Relaxed crystal structures

RbNa2H3 (Immm), relaxed in r2SCAN:
{"group": "Immm", "cell": {"a": 3.876, "b": 4.754, "c": 11.939}, "sites": [["Rb", "2a", 0, 0, 0], ["Na", "4i", 0, 0, 0.311], ["H", "2c", 0.5, 0.5, 0], ["H", "4j", 0.5, 0, 0.205]]}

NaNH2 (Fddd), relaxed in r2SCAN:
{"group": "Fddd", "origin": 1, "cell": {"a": 9.012, "b": 10.185, "c": 7.845}, "sites": [["Na", "16f", 0, 0.1471, 0], ["N", "16g", 0, 0, 0.241], ["H", "32h", 0.0351, -0.0711, 0.324]]}

NaHS (Ama2), relaxed in r2SCAN:
{"group": "Ama2", "cell": {"a": 7.269, "b": 6.019, "c": 6.041}, "sites": [["Na", "4a", 0, 0, 0], ["S", "4b", 0.25, 0.2363, 0.2645], ["H", "4b", 0.25, 0.0774, 0.4213]]}

NaHS (P213), relaxed in r2SCAN:
{"group": "P2_13", "cell": {"a": 6.397}, "sites": [["Na", "4a", 0.0179, 0.0179, 0.0179], ["S", "4a", 0.2704, 0.2704, 0.2704], ["H", "4a", 0.3919, 0.3919, 0.3919]]}

NaHSe (Ama2), relaxed in r2SCAN:
{"group": "Ama2", "cell": {"a": 7.55, "b": 6.306, "c": 6.345}, "sites": [["Na", "4a", 0, 0, 0], ["Se", "4b", 0.25, 0.2415, 0.2588], ["H", "4b", 0.25, 0.0755, 0.4211]]}

NaHSe (Cc), relaxed in r2SCAN:
{"group": "Cc", "cell": {"a": 6.414, "b": 6.225, "c": 7.519, "beta": 94.85}, "sites": [["Na", "4a", 0, 0.0275, 0], ["Se", "4a", 0.7419, 0.2421, 0.2491], ["H", "4a", 0.5812, 0.0772, 0.208]]}

NaHS (P3112), relaxed in r2SCAN:
{"group": "P3_112", "cell": {"a": 4.188, "c": 11.405}, "sites": [["Na", "3a", 0.0005, 0.9995, "1/3"], ["H", "3b", 0.3135, 0.6865, "5/6"], ["S", "3b", 0.4991, 0.5009, "5/6"]]}

NaHSe (Ama2), relaxed in r2SCAN:
{"group": "Ama2", "cell": {"a": 7.628, "b": 5.634, "c": 6.875}, "sites": [["Na", "4a", 0, 0, 0], ["Se", "4b", 0.25, 0.2425, 0.256], ["H", "4b", 0.25, 0.0355, 0.386]]}

NaHSe (P3112), relaxed in r2SCAN:
{"group": "P3_112", "cell": {"a": 4.38, "c": 11.884}, "sites": [["Na", "3a", 0.0001, 0.9999, "1/3"], ["H", "3b", 0.3037, 0.6963, "5/6"], ["Se", "3b", 0.4976, 0.5024, "5/6"]]}
